Relaxed structures from a DFT study of RuCpEt(CO)2 adsorbed on Ru(0001), with a quarter layer of O in hcp hollows (2×2)

They can include metastable forms and reference structures, such as a clean host or a free molecule. Learned potentials proposed many of the starting structures, and made any amorphous part.

A slab (C9H10O6Ru65), relaxed in r2SCAN+rVV10 with the first 32 atoms held:
90
Lattice="10.788 0 0 -5.394 9.3427 0 0 0 28" pbc="T T F"
Ru 0 1.557 5
Ru 2.697 1.557 5
Ru 5.394 1.557 5
Ru 8.091 1.557 5
Ru -1.349 3.893 5
Ru 1.349 3.893 5
Ru 4.045 3.893 5
Ru 6.743 3.893 5
Ru -2.697 6.229 5
Ru 0 6.229 5
Ru 2.697 6.229 5
Ru 5.394 6.229 5
Ru -4.045 8.564 5
Ru -1.349 8.564 5
Ru 1.349 8.564 5
Ru 4.045 8.564 5
Ru 1.349 0.779 7.126
Ru 4.045 0.779 7.126
Ru 6.743 0.779 7.126
Ru 9.44 0.779 7.126
Ru 0 3.114 7.126
Ru 2.697 3.114 7.126
Ru 5.394 3.114 7.126
Ru 8.091 3.114 7.126
Ru -1.349 5.45 7.126
Ru 1.349 5.45 7.126
Ru 4.045 5.45 7.126
Ru 6.743 5.45 7.126
Ru -2.697 7.786 7.126
Ru 0 7.786 7.126
Ru 2.697 7.786 7.126
Ru 5.394 7.786 7.126
Ru 8.095 1.527 9.25
Ru 0.007 1.555 9.219
Ru 5.394 1.555 9.22
Ru -2.692 6.247 9.243
Ru 2.703 6.221 9.208
Ru 2.7 1.508 9.268
Ru -1.315 3.904 9.253
Ru 1.331 3.905 9.266
Ru 4.067 3.903 9.266
Ru 6.716 3.907 9.251
Ru 0.008 6.196 9.258
Ru 5.396 6.2 9.258
Ru -3.997 8.583 9.277
Ru -1.394 8.591 9.273
Ru 1.378 8.57 9.256
Ru 4.02 8.573 9.254
Ru 8.092 3.117 11.242
Ru 6.847 0.742 11.329
Ru 9.338 0.742 11.325
Ru 2.701 3.096 11.276
Ru -0.004 3.209 11.339
Ru 5.405 3.215 11.335
Ru -1.265 5.375 11.341
Ru 1.283 5.397 11.35
Ru 4.121 5.399 11.348
Ru 6.669 5.378 11.337
Ru 0.028 7.77 11.274
Ru 5.368 7.772 11.276
Ru 2.697 7.866 11.336
Ru 1.373 0.772 11.459
Ru 4.023 0.778 11.454
Ru -2.699 7.825 11.568
O -0.153 1.626 12.509
O 5.542 1.637 12.51
O -2.691 6.029 12.535
O 2.706 6.226 12.492
C -4.204 8.587 13.03
C -1.19 8.598 12.985
O -0.172 8.029 13.403
O 5.559 8.009 13.409
H 3.271 3.315 13.542
Ru 2.693 0.204 13.854
C 3.022 2.524 14.251
H 0.79 2.554 14.302
H -2.7 6.889 14.341
C 1.717 2.171 14.696
H 5.043 1.821 14.88
C 3.973 1.786 15.01
C -2.621 7.691 15.065
H -1.605 7.687 15.457
C 1.849 1.192 15.7
H 6.114 7.629 15.776
C 3.257 0.96 15.901
H 1.04 0.729 16.24
C -3.657 7.51 16.15
H -3.577 6.485 16.532
H 3.692 0.293 16.627
H -3.518 8.174 17.006

A slab (C9H10O6Ru65), relaxed in r2SCAN+rVV10 with the first 32 atoms held:
90
Lattice="10.788 0 0 -5.394 9.3427 0 0 0 28" pbc="T T F"
Ru 0 1.557 5
Ru 2.697 1.557 5
Ru 5.394 1.557 5
Ru 8.091 1.557 5
Ru -1.349 3.893 5
Ru 1.349 3.893 5
Ru 4.045 3.893 5
Ru 6.743 3.893 5
Ru -2.697 6.229 5
Ru 0 6.229 5
Ru 2.697 6.229 5
Ru 5.394 6.229 5
Ru -4.045 8.564 5
Ru -1.349 8.564 5
Ru 1.349 8.564 5
Ru 4.045 8.564 5
Ru 1.349 0.779 7.126
Ru 4.045 0.779 7.126
Ru 6.743 0.779 7.126
Ru 9.44 0.779 7.126
Ru 0 3.114 7.126
Ru 2.697 3.114 7.126
Ru 5.394 3.114 7.126
Ru 8.091 3.114 7.126
Ru -1.349 5.45 7.126
Ru 1.349 5.45 7.126
Ru 4.045 5.45 7.126
Ru 6.743 5.45 7.126
Ru -2.697 7.786 7.126
Ru 0 7.786 7.126
Ru 2.697 7.786 7.126
Ru 5.394 7.786 7.126
Ru 0.011 1.553 9.221
Ru 5.394 1.556 9.222
Ru -2.694 6.244 9.242
Ru 2.704 6.222 9.208
Ru 2.705 1.508 9.267
Ru 8.097 1.53 9.251
Ru -1.315 3.904 9.254
Ru 1.329 3.907 9.263
Ru 4.066 3.902 9.268
Ru 6.714 3.907 9.252
Ru 0.006 6.196 9.256
Ru 5.395 6.197 9.258
Ru -3.993 8.582 9.279
Ru -1.395 8.589 9.273
Ru 1.378 8.571 9.254
Ru 4.019 8.576 9.251
Ru 8.09 3.119 11.243
Ru 6.853 0.743 11.327
Ru 9.344 0.747 11.327
Ru 2.696 3.098 11.27
Ru -0.005 3.212 11.339
Ru 5.398 3.213 11.342
Ru -1.268 5.377 11.343
Ru 1.281 5.402 11.347
Ru 6.669 5.378 11.34
Ru 0.03 7.773 11.269
Ru 5.36 7.777 11.266
Ru 2.698 7.868 11.333
Ru 4.119 5.395 11.354
Ru 1.385 0.771 11.456
Ru 4.024 0.777 11.469
Ru -2.704 7.816 11.576
O -0.13 1.632 12.513
O 5.555 1.633 12.513
O -2.692 6.021 12.543
O 2.701 6.232 12.49
C -4.212 8.563 13.005
C -1.154 8.618 12.991
O -0.119 8.061 13.387
O 5.507 8.065 13.38
H 2.071 3.197 13.628
Ru 2.698 0.124 13.874
C 2.333 2.411 14.334
H 4.566 2.472 14.374
H -1.913 6.905 14.452
H 6.529 6.34 14.698
C 3.647 2.069 14.766
H 0.327 1.656 14.945
C 1.397 1.639 15.076
C -2.514 7.577 15.053
C -3.768 6.869 15.512
C 3.531 1.062 15.745
C 2.128 0.797 15.94
H -1.906 7.9 15.896
H 6.276 7.522 15.972
H 4.349 0.589 16.265
H -3.48 6.12 16.261
H 1.707 0.097 16.642

A slab (C9H10O6Ru65), relaxed in r2SCAN+rVV10 with the first 32 atoms held:
90
Lattice="10.788 0 0 -5.394 9.3427 0 0 0 28" pbc="T T F"
Ru 0 1.557 5
Ru 2.697 1.557 5
Ru 5.394 1.557 5
Ru 8.091 1.557 5
Ru -1.349 3.893 5
Ru 1.349 3.893 5
Ru 4.045 3.893 5
Ru 6.743 3.893 5
Ru -2.697 6.229 5
Ru 0 6.229 5
Ru 2.697 6.229 5
Ru 5.394 6.229 5
Ru -4.045 8.564 5
Ru -1.349 8.564 5
Ru 1.349 8.564 5
Ru 4.045 8.564 5
Ru 1.349 0.779 7.126
Ru 4.045 0.779 7.126
Ru 6.743 0.779 7.126
Ru 9.44 0.779 7.126
Ru 0 3.114 7.126
Ru 2.697 3.114 7.126
Ru 5.394 3.114 7.126
Ru 8.091 3.114 7.126
Ru -1.349 5.45 7.126
Ru 1.349 5.45 7.126
Ru 4.045 5.45 7.126
Ru 6.743 5.45 7.126
Ru -2.697 7.786 7.126
Ru 0 7.786 7.126
Ru 2.697 7.786 7.126
Ru 5.394 7.786 7.126
Ru 0.006 1.552 9.222
Ru 5.4 1.557 9.214
Ru -2.688 6.219 9.222
Ru 2.689 6.217 9.219
Ru 2.707 1.529 9.261
Ru 8.093 1.532 9.27
Ru -1.309 3.906 9.268
Ru 1.314 3.908 9.26
Ru 4.077 3.903 9.266
Ru 6.721 3.904 9.268
Ru 0.001 6.183 9.265
Ru 5.396 6.2 9.259
Ru -4.019 8.582 9.257
Ru -1.365 8.583 9.26
Ru 1.374 8.576 9.268
Ru 4.027 8.578 9.26
Ru 1.442 0.73 11.342
Ru 9.363 0.721 11.332
Ru 2.698 3.131 11.257
Ru 8.091 3.121 11.297
Ru 6.651 5.423 11.338
Ru 0.007 7.803 11.275
Ru 5.399 7.785 11.255
Ru -2.711 7.895 11.336
Ru 3.971 0.749 11.354
Ru 6.82 0.735 11.351
Ru 0.008 3.176 11.377
Ru 5.382 3.204 11.358
Ru 1.335 5.422 11.438
Ru 4.125 5.408 11.359
Ru 2.72 7.886 11.352
Ru -1.307 5.399 11.473
O 0.009 1.483 12.481
O 5.405 1.555 12.502
O -2.817 6.315 12.505
O 2.812 6.3 12.547
C 0.026 6.094 12.938
H 7.849 3.776 13.125
O 0.084 7.288 13.344
H 8.926 2.296 13.441
H 1.997 2.631 13.728
C 8.525 3.228 13.844
Ru -0.519 4.492 14.161
C 1.445 3.196 14.469
H 2.434 5.201 14.45
H 6.808 2.252 14.701
C -1.793 5.658 14.82
C 1.705 4.532 14.885
C 7.625 2.904 15.027
H -0.057 1.703 15.147
C 0.376 2.686 15.249
O -2.513 6.344 15.391
H 7.181 3.797 15.469
H 8.177 2.373 15.806
C 0.801 4.852 15.925
C -0.027 3.701 16.162
H 0.747 5.792 16.452
H -0.795 3.618 16.915

A slab (C9H10O6Ru65), relaxed in r2SCAN+rVV10 with the first 32 atoms held:
90
Lattice="10.788 0 0 -5.394 9.3427 0 0 0 28" pbc="T T F"
Ru 0 1.557 5
Ru 2.697 1.557 5
Ru 5.394 1.557 5
Ru 8.091 1.557 5
Ru -1.349 3.893 5
Ru 1.349 3.893 5
Ru 4.045 3.893 5
Ru 6.743 3.893 5
Ru -2.697 6.229 5
Ru 0 6.229 5
Ru 2.697 6.229 5
Ru 5.394 6.229 5
Ru -4.045 8.564 5
Ru -1.349 8.564 5
Ru 1.349 8.564 5
Ru 4.045 8.564 5
Ru 1.349 0.779 7.126
Ru 4.045 0.779 7.126
Ru 6.743 0.779 7.126
Ru 9.44 0.779 7.126
Ru 0 3.114 7.126
Ru 2.697 3.114 7.126
Ru 5.394 3.114 7.126
Ru 8.091 3.114 7.126
Ru -1.349 5.45 7.126
Ru 1.349 5.45 7.126
Ru 4.045 5.45 7.126
Ru 6.743 5.45 7.126
Ru -2.697 7.786 7.126
Ru 0 7.786 7.126
Ru 2.697 7.786 7.126
Ru 5.394 7.786 7.126
Ru 0.007 1.55 9.204
Ru 5.399 1.554 9.202
Ru 6.713 3.899 9.243
Ru -2.691 6.221 9.239
Ru 2.707 6.228 9.226
Ru 5.396 6.204 9.25
Ru 4.022 8.584 9.248
Ru 2.704 1.539 9.271
Ru 8.097 1.534 9.252
Ru -1.31 3.912 9.261
Ru 1.307 3.917 9.283
Ru 4.091 3.893 9.276
Ru 0 6.189 9.264
Ru -4.013 8.582 9.258
Ru -1.381 8.575 9.254
Ru 1.375 8.571 9.253
Ru 5.392 7.798 11.245
Ru 1.43 0.734 11.348
Ru 3.963 0.738 11.34
Ru 6.818 0.733 11.326
Ru 9.363 0.718 11.331
Ru 2.679 3.126 11.282
Ru 8.049 3.094 11.268
Ru 6.686 5.456 11.313
Ru -0.006 7.823 11.274
Ru 2.704 7.909 11.325
Ru 0.017 3.148 11.427
Ru 5.372 3.215 11.44
Ru 1.306 5.418 11.417
Ru 4.123 5.423 11.369
Ru -2.73 7.886 11.355
Ru -1.337 5.44 11.584
O 0 1.416 12.519
O 5.413 1.466 12.492
O 2.755 6.35 12.491
O -2.884 6.346 12.593
C -1.463 3.773 12.946
C 0.009 6.388 12.993
C 4.581 3.929 13.319
O 8.354 3.143 13.395
H 4.212 4.974 13.397
O 0.048 7.548 13.418
H 3.7 3.289 13.51
Ru 0.154 4.568 13.692
H 6.42 4.478 14.328
C 5.596 3.773 14.445
H 6.011 2.767 14.467
H 1.993 2.464 14.708
C 1.377 3.274 15.068
H 2.749 5.043 15.065
H -0.609 2.287 15.327
C 1.777 4.626 15.273
C -0.002 3.175 15.418
H 5.113 3.968 15.411
C 0.647 5.356 15.739
C -0.456 4.461 15.839
H 0.622 6.416 15.939
H -1.456 4.712 16.155

A slab (C9H10O6Ru65), relaxed in rev-vdW-DF2 with the first 32 atoms held:
90
Lattice="10.8452 0 0 -5.4226 9.3922 0 0 0 28.1484" pbc="T T F"
Ru 0 1.565 5.027
Ru 2.711 1.565 5.027
Ru 5.423 1.565 5.027
Ru 8.134 1.565 5.027
Ru -1.356 3.914 5.027
Ru 1.356 3.914 5.027
Ru 4.066 3.914 5.027
Ru 6.779 3.914 5.027
Ru -2.711 6.262 5.027
Ru 0 6.262 5.027
Ru 2.711 6.262 5.027
Ru 5.423 6.262 5.027
Ru -4.066 8.609 5.027
Ru -1.356 8.609 5.027
Ru 1.356 8.609 5.027
Ru 4.066 8.609 5.027
Ru 1.356 0.783 7.164
Ru 4.066 0.783 7.164
Ru 6.779 0.783 7.164
Ru 9.49 0.783 7.164
Ru 0 3.131 7.164
Ru 2.711 3.131 7.164
Ru 5.423 3.131 7.164
Ru 8.134 3.131 7.164
Ru -1.356 5.479 7.164
Ru 1.356 5.479 7.164
Ru 4.066 5.479 7.164
Ru 6.779 5.479 7.164
Ru -2.711 7.827 7.164
Ru 0 7.827 7.164
Ru 2.711 7.827 7.164
Ru 5.423 7.827 7.164
Ru 2.715 1.517 9.317
Ru 8.137 1.536 9.298
Ru 0.007 1.563 9.27
Ru 5.423 1.562 9.271
Ru -1.325 3.924 9.3
Ru 1.34 3.924 9.311
Ru 4.087 3.923 9.311
Ru 6.754 3.927 9.298
Ru 0.007 6.231 9.305
Ru 5.424 6.234 9.305
Ru -2.707 6.28 9.293
Ru 2.717 6.255 9.258
Ru -4.02 8.628 9.326
Ru -1.4 8.635 9.323
Ru 1.383 8.616 9.304
Ru 4.042 8.618 9.303
Ru 2.714 3.115 11.33
Ru 8.135 3.133 11.304
Ru 0.03 7.809 11.336
Ru 5.394 7.812 11.336
Ru 6.88 0.748 11.39
Ru 9.391 0.75 11.386
Ru -0.003 3.221 11.398
Ru 5.431 3.226 11.395
Ru -1.273 5.403 11.4
Ru 1.292 5.425 11.409
Ru 4.14 5.426 11.407
Ru 6.705 5.407 11.396
Ru 2.711 7.905 11.395
Ru 1.381 0.779 11.526
Ru 4.045 0.784 11.52
Ru -2.714 7.864 11.628
O -0.153 1.637 12.583
O 5.572 1.646 12.584
O -2.706 6.057 12.599
O 2.719 6.26 12.558
C -1.193 8.638 13.044
C -4.226 8.634 13.084
O -0.168 8.065 13.469
O 5.583 8.056 13.468
H 3.443 3.246 13.671
Ru 2.711 0.188 13.93
H 0.888 2.607 14.339
C 3.129 2.473 14.381
H -2.71 6.905 14.386
C 1.786 2.171 14.766
H 5.099 1.667 15.085
C -2.648 7.698 15.133
C 4.016 1.679 15.169
H -1.632 7.692 15.548
C 1.831 1.171 15.766
H 6.117 7.595 15.784
C 3.221 0.875 16.023
C -3.713 7.494 16.191
H 0.974 0.733 16.268
H -3.624 6.46 16.573
H 3.598 0.183 16.769
H -3.614 8.159 17.061

A slab (C9H10O6Ru65), relaxed in vdW-DF2 with the first 32 atoms held:
90
Lattice="11.1785 0 0 -5.5893 9.6809 0 0 0 29.0136" pbc="T T F"
Ru 0 1.613 5.181
Ru 2.795 1.613 5.181
Ru 5.589 1.613 5.181
Ru 8.384 1.613 5.181
Ru -1.398 4.034 5.181
Ru 1.398 4.034 5.181
Ru 4.191 4.034 5.181
Ru 6.987 4.034 5.181
Ru -2.795 6.455 5.181
Ru 0 6.455 5.181
Ru 2.795 6.455 5.181
Ru 5.589 6.455 5.181
Ru -4.191 8.874 5.181
Ru -1.398 8.874 5.181
Ru 1.398 8.874 5.181
Ru 4.191 8.874 5.181
Ru 1.398 0.807 7.384
Ru 4.191 0.807 7.384
Ru 6.987 0.807 7.384
Ru 9.782 0.807 7.384
Ru 0 3.227 7.384
Ru 2.795 3.227 7.384
Ru 5.589 3.227 7.384
Ru 8.384 3.227 7.384
Ru -1.398 5.647 7.384
Ru 1.398 5.647 7.384
Ru 4.191 5.647 7.384
Ru 6.987 5.647 7.384
Ru -2.795 8.068 7.384
Ru 0 8.068 7.384
Ru 2.795 8.068 7.384
Ru 5.589 8.068 7.384
Ru 2.801 6.45 9.539
Ru 0.013 1.601 9.558
Ru 2.799 1.593 9.563
Ru 5.582 1.601 9.559
Ru 8.387 1.585 9.589
Ru 1.379 4.046 9.604
Ru 4.214 4.044 9.607
Ru -1.368 4.057 9.595
Ru 6.963 4.058 9.591
Ru 0.012 6.417 9.603
Ru 5.586 6.419 9.603
Ru -2.789 6.466 9.551
Ru -4.16 8.925 9.612
Ru -1.428 8.927 9.609
Ru 1.431 8.882 9.599
Ru 4.16 8.884 9.595
Ru 8.385 3.234 11.649
Ru 9.67 0.773 11.745
Ru 2.797 3.189 11.672
Ru -2.795 8.072 11.73
Ru 0.021 8.053 11.675
Ru 5.569 8.054 11.674
Ru 7.107 0.769 11.75
Ru -0.005 3.331 11.753
Ru 5.599 3.333 11.752
Ru -1.288 5.571 11.767
Ru 1.323 5.581 11.769
Ru 4.277 5.58 11.769
Ru 6.888 5.575 11.764
Ru 2.795 8.163 11.761
Ru 1.454 0.731 11.955
Ru 4.144 0.739 11.961
O -0.158 1.707 12.938
O 5.759 1.711 12.94
O -2.789 6.376 12.905
O 2.802 6.444 12.906
C -1.267 9.211 13.723
C -4.324 9.201 13.754
O 5.918 8.444 13.947
O -0.336 8.457 13.949
H 3.332 3.631 14.307
Ru 2.785 0.46 14.616
H 0.851 2.873 15.048
C 3.091 2.88 15.044
H -2.772 7.397 15.008
C 1.775 2.501 15.46
H 5.113 2.202 15.718
C 4.041 2.144 15.816
C -2.732 8.175 15.763
H -1.735 8.183 16.201
H 6.356 8.052 16.405
C 1.902 1.521 16.482
C 3.316 1.299 16.704
C -3.817 7.961 16.818
H 1.093 1.065 17.025
H -3.724 6.941 17.215
H 3.744 0.646 17.445
H -3.728 8.64 17.669

A slab (C9H10O6Ru65), relaxed in rev-vdW-DF2 with the first 32 atoms held:
90
Lattice="10.8452 0 0 -5.4226 9.3922 0 0 0 28.1484" pbc="T T F"
Ru 0 1.565 5.027
Ru 2.711 1.565 5.027
Ru 5.423 1.565 5.027
Ru 8.134 1.565 5.027
Ru -1.356 3.914 5.027
Ru 1.356 3.914 5.027
Ru 4.066 3.914 5.027
Ru 6.779 3.914 5.027
Ru -2.711 6.262 5.027
Ru 0 6.262 5.027
Ru 2.711 6.262 5.027
Ru 5.423 6.262 5.027
Ru -4.066 8.609 5.027
Ru -1.356 8.609 5.027
Ru 1.356 8.609 5.027
Ru 4.066 8.609 5.027
Ru 1.356 0.783 7.164
Ru 4.066 0.783 7.164
Ru 6.779 0.783 7.164
Ru 9.49 0.783 7.164
Ru 0 3.131 7.164
Ru 2.711 3.131 7.164
Ru 5.423 3.131 7.164
Ru 8.134 3.131 7.164
Ru -1.356 5.479 7.164
Ru 1.356 5.479 7.164
Ru 4.066 5.479 7.164
Ru 6.779 5.479 7.164
Ru -2.711 7.827 7.164
Ru 0 7.827 7.164
Ru 2.711 7.827 7.164
Ru 5.423 7.827 7.164
Ru 2.718 1.549 9.317
Ru 8.138 1.544 9.301
Ru 0.007 1.559 9.255
Ru 5.427 1.562 9.252
Ru -1.319 3.932 9.31
Ru 1.316 3.937 9.33
Ru 4.109 3.912 9.325
Ru 6.75 3.919 9.293
Ru 0 6.224 9.313
Ru 5.425 6.238 9.297
Ru -2.704 6.254 9.287
Ru 2.721 6.26 9.276
Ru -4.036 8.626 9.305
Ru -1.387 8.62 9.302
Ru 1.381 8.616 9.301
Ru 4.044 8.629 9.296
Ru 2.69 3.141 11.343
Ru 8.09 3.11 11.331
Ru 5.421 7.838 11.306
Ru -0.007 7.866 11.336
Ru 1.436 0.738 11.407
Ru 3.986 0.745 11.398
Ru 6.853 0.737 11.385
Ru 9.415 0.723 11.39
Ru 4.143 5.452 11.424
Ru 6.722 5.486 11.374
Ru -2.744 7.923 11.414
Ru 2.719 7.948 11.385
Ru 0.017 3.162 11.486
Ru 5.4 3.23 11.502
Ru 1.317 5.448 11.477
Ru -1.344 5.469 11.643
O 0 1.421 12.586
O 5.442 1.474 12.558
O 2.775 6.382 12.559
O -2.898 6.378 12.662
C -1.465 3.793 13.002
C 0.012 6.42 13.047
C 4.619 3.94 13.399
O 8.402 3.162 13.462
H 4.253 4.994 13.473
O 0.047 7.585 13.486
H 3.729 3.298 13.582
Ru 0.16 4.592 13.758
H 6.468 4.479 14.421
C 5.631 3.775 14.531
H 6.041 2.758 14.558
H 2.012 2.494 14.803
C 1.382 3.309 15.152
H 2.753 5.094 15.152
H -0.61 2.305 15.405
C 1.774 4.669 15.354
C -0.005 3.204 15.492
H 5.14 3.974 15.502
C 0.632 5.398 15.808
C -0.471 4.495 15.905
H 0.601 6.467 16.006
H -1.482 4.744 16.216

A slab (C9H10O6Ru65), relaxed in vdW-DF2 with the first 32 atoms held:
90
Lattice="11.1785 0 0 -5.5893 9.6809 0 0 0 29.0136" pbc="T T F"
Ru 0 1.613 5.181
Ru 2.795 1.613 5.181
Ru 5.589 1.613 5.181
Ru 8.384 1.613 5.181
Ru -1.398 4.034 5.181
Ru 1.398 4.034 5.181
Ru 4.191 4.034 5.181
Ru 6.987 4.034 5.181
Ru -2.795 6.455 5.181
Ru 0 6.455 5.181
Ru 2.795 6.455 5.181
Ru 5.589 6.455 5.181
Ru -4.191 8.874 5.181
Ru -1.398 8.874 5.181
Ru 1.398 8.874 5.181
Ru 4.191 8.874 5.181
Ru 1.398 0.807 7.384
Ru 4.191 0.807 7.384
Ru 6.987 0.807 7.384
Ru 9.782 0.807 7.384
Ru 0 3.227 7.384
Ru 2.795 3.227 7.384
Ru 5.589 3.227 7.384
Ru 8.384 3.227 7.384
Ru -1.398 5.647 7.384
Ru 1.398 5.647 7.384
Ru 4.191 5.647 7.384
Ru 6.987 5.647 7.384
Ru -2.795 8.068 7.384
Ru 0 8.068 7.384
Ru 2.795 8.068 7.384
Ru 5.589 8.068 7.384
Ru 0.007 1.611 9.536
Ru 5.593 1.616 9.53
Ru 2.803 6.453 9.549
Ru 2.803 1.588 9.6
Ru 8.383 1.588 9.594
Ru 4.249 4.022 9.621
Ru 6.95 4.042 9.578
Ru -1.36 4.055 9.595
Ru 1.346 4.063 9.613
Ru -2.784 6.447 9.574
Ru 0.001 6.41 9.603
Ru 5.601 6.419 9.576
Ru -4.158 8.895 9.588
Ru -1.431 8.886 9.591
Ru 1.427 8.88 9.594
Ru 4.159 8.899 9.582
Ru 5.585 8.08 11.635
Ru 9.693 0.742 11.743
Ru 7.072 0.751 11.741
Ru 2.769 3.23 11.667
Ru 8.33 3.213 11.664
Ru 4.262 5.643 11.729
Ru 6.881 5.638 11.736
Ru -0.007 8.101 11.673
Ru 2.803 8.202 11.745
Ru 1.492 0.759 11.758
Ru 4.1 0.76 11.752
Ru 0.024 3.285 11.842
Ru 1.351 5.594 11.824
Ru -2.836 8.187 11.763
Ru 5.543 3.37 11.958
Ru -1.371 5.636 12.017
O 0 1.479 12.924
O 5.61 1.494 12.911
O 2.877 6.544 12.908
O -3.009 6.573 12.988
C -1.493 3.953 13.475
C -0.05 6.62 13.573
O 8.721 3.295 13.883
O 0.002 7.787 13.945
C 4.883 3.909 14.041
H 4.466 4.916 14.099
H 4.076 3.19 14.208
Ru 0.158 4.763 14.218
H 6.762 4.501 14.986
H 6.445 2.762 15.056
C 5.981 3.747 15.096
H 2.09 2.623 15.216
C 1.477 3.418 15.611
H 2.843 5.197 15.609
C 1.878 4.774 15.832
H -0.49 2.399 15.946
C 0.107 3.295 16.015
H 5.536 3.868 16.095
C 0.756 5.484 16.367
C -0.338 4.571 16.494
H 0.736 6.533 16.613
H -1.322 4.802 16.869
